Relaxed crystal structures

Hf18Ti9C27O (C2/m), no spin, relaxed in r2SCAN:
{"group": "C2/m", "cell": {"a": 16.765, "b": 9.754, "c": 7.847, "beta": 90.51}, "sites": [["Hf", "4i", 0.1147, 0, 0.3236], ["Hf", "4i", 0.2231, 0, 0.6721], ["Hf", "4i", 0.4413, 0, 0.3314], ["Hf", "8j", 0.0579, 0.1677, 0.6738], ["Hf", "8j", 0.1116, 0.329, 0.3288], ["Hf", "8j", 0.2224, 0.3326, 0.6722], ["Ti", "2a", 0, 0, 0], ["Ti", "4g", 0, 0.2948, 0], ["Ti", "4i", 0.3289, 0, 0.0047], ["Ti", "8j", 0.169, 0.1662, 0.9968], ["C", "2b", 0, 0.5, 0], ["C", "4h", 0, 0.3329, 0.5], ["C", "4i", 0.1118, 0, 0.839], ["C", "4i", 0.2227, 0, 0.1578], ["C", "4i", 0.3351, 0, 0.5034], ["C", "4i", 0.4501, 0, 0.861], ["C", "8j", 0.0554, 0.1609, 0.1621], ["C", "8j", 0.112, 0.3274, 0.8398], ["C", "8j", 0.1659, 0.1667, 0.4978], ["C", "8j", 0.2219, 0.334, 0.1559], ["O", "2c", 0, 0, 0.5]]}

Hf18Ti9C27N (C2/m), no spin, relaxed in r2SCAN:
{"group": "C2/m", "cell": {"a": 16.754, "b": 9.755, "c": 7.845, "beta": 90.48}, "sites": [["Hf", "4i", 0.1124, 0, 0.3283], ["Hf", "4i", 0.2231, 0, 0.6728], ["Hf", "4i", 0.4415, 0, 0.3318], ["Hf", "8j", 0.0567, 0.1648, 0.6701], ["Hf", "8j", 0.1118, 0.329, 0.3287], ["Hf", "8j", 0.2224, 0.3325, 0.6723], ["Ti", "2a", 0, 0, 0], ["Ti", "4g", 0, 0.2944, 0], ["Ti", "4i", 0.3287, 0, 0.0059], ["Ti", "8j", 0.1681, 0.1657, 0.9968], ["C", "2b", 0, 0.5, 0], ["C", "4h", 0, 0.3337, 0.5], ["C", "4i", 0.112, 0, 0.8402], ["C", "4i", 0.2231, 0, 0.1575], ["C", "4i", 0.335, 0, 0.5038], ["C", "4i", 0.4505, 0, 0.8608], ["C", "8j", 0.0558, 0.1612, 0.1609], ["C", "8j", 0.1123, 0.3277, 0.8407], ["C", "8j", 0.1662, 0.1673, 0.4977], ["C", "8j", 0.2219, 0.3342, 0.1565], ["N", "2c", 0, 0, 0.5]]}

Ti27BC27 (P3m1), no spin, relaxed in r2SCAN:
{"group": "P3m1", "cell": {"a": 9.219, "c": 7.524}, "sites": [["B", "1a", 0, 0, 0.2462], ["Ti", "1a", 0, 0, 0.9644], ["Ti", "1b", "1/3", "2/3", -0.0008], ["Ti", "1c", "2/3", "1/3", 0.0021], ["Ti", "6e", 0.333, -0.0006, -0.0008], ["C", "3d", 0.8973, 0.1027, 0.1709], ["C", "3d", 0.5556, 0.4444, 0.1664], ["C", "3d", 0.2236, 0.7764, 0.166], ["Ti", "3d", 0.1241, 0.8759, 0.3425], ["Ti", "3d", 0.4443, 0.5557, 0.3339], ["Ti", "3d", 0.7772, 0.2228, 0.3339], ["C", "1a", 0, 0, 0.4779], ["C", "1b", "1/3", "2/3", 0.5017], ["C", "1c", "2/3", "1/3", 0.4995], ["C", "6e", 0.3363, 0.0001, 0.5012], ["Ti", "3d", 0.8866, 0.1134, 0.6608], ["Ti", "3d", 0.5563, 0.4437, 0.6688], ["Ti", "3d", 0.2241, 0.7759, 0.6696], ["C", "3d", 0.1115, 0.8885, 0.8268], ["C", "3d", 0.4448, 0.5552, 0.8353], ["C", "3d", 0.7786, 0.2214, 0.8336]]}
